Relaxed crystal structures

TbCuTe2 (P3m1), relaxed in r2SCAN:
{"group": "P3m1", "cell": {"a": 4.348, "c": 6.896}, "sites": [["Tb", "1a", 0, 0, 0], ["Cu", "1b", "1/3", "2/3", 0.6272], ["Te", "1b", "1/3", "2/3", 0.2473], ["Te", "1c", "2/3", "1/3", 0.7235]]}

TbAgSe2 (P212121), relaxed in r2SCAN:
{"group": "P2_12_12_1", "cell": {"a": 13.81, "b": 4.257, "c": 6.81}, "sites": [["Tb", "4a", 0.8728, 0.2267, 0.2044], ["Ag", "4a", 0.1268, 0.5046, 0.7946], ["Se", "4a", 0.226, 0.2282, 0.0908], ["Se", "4a", 0.0254, 0.2335, 0.4925]]}

TbAgPo2 (P212121), relaxed in r2SCAN:
{"group": "P2_12_12_1", "cell": {"a": 15.015, "b": 4.684, "c": 7.313}, "sites": [["Tb", "4a", 0.8775, 0.1893, 0.2046], ["Ag", "4a", 0.1408, 0.519, 0.778], ["Po", "4a", 0.2214, 0.1958, 0.0736], ["Po", "4a", 0.0251, 0.2022, 0.5129]]}

TbAgTe2 (P212121), relaxed in r2SCAN:
{"group": "P2_12_12_1", "cell": {"a": 14.68, "b": 4.59, "c": 7.147}, "sites": [["Tb", "4a", 0.8765, 0.2096, 0.2047], ["Ag", "4a", 0.1353, 0.5138, 0.7887], ["Te", "4a", 0.2236, 0.2135, 0.084], ["Te", "4a", 0.0255, 0.219, 0.508]]}

NdAgPo2 (P212121), relaxed in r2SCAN:
{"group": "P2_12_12_1", "cell": {"a": 15.231, "b": 4.826, "c": 7.353}, "sites": [["Nd", "4a", 0.879, 0.1862, 0.2025], ["Ag", "4a", 0.143, 0.5119, 0.7845], ["Po", "4a", 0.223, 0.1965, 0.0788], ["Po", "4a", 0.024, 0.2035, 0.5228]]}

AcAgPo2 (P21/c), relaxed in r2SCAN:
{"group": "P2_1/c", "cell": {"a": 7.687, "b": 8.63, "c": 8.394, "beta": 95.99}, "sites": [["Ac", "4e", 0.1969, 0.0417, 0.2971], ["Ag", "4e", 0.4428, 0.6624, 0.4619], ["Po", "4e", 0.0751, 0.7241, 0.5003], ["Po", "4e", 0.3849, 0.1027, 0.7139]]}

NdAgTe2 (P21212), relaxed in r2SCAN:
{"group": "P2_12_12", "cell": {"a": 22.549, "b": 7.188, "c": 4.719}, "sites": [["Nd", "2a", 0, 0, 0.2201], ["Nd", "4c", 0.1651, 0.0885, 0.7134], ["Ag", "2b", 0, 0.5, 0.0177], ["Ag", "4c", 0.1742, 0.5876, 0.5096], ["Te", "4c", 0.0668, 0.7798, 0.72], ["Te", "4c", 0.1011, 0.3082, 0.2234], ["Te", "4c", 0.2331, 0.8812, 0.2187]]}
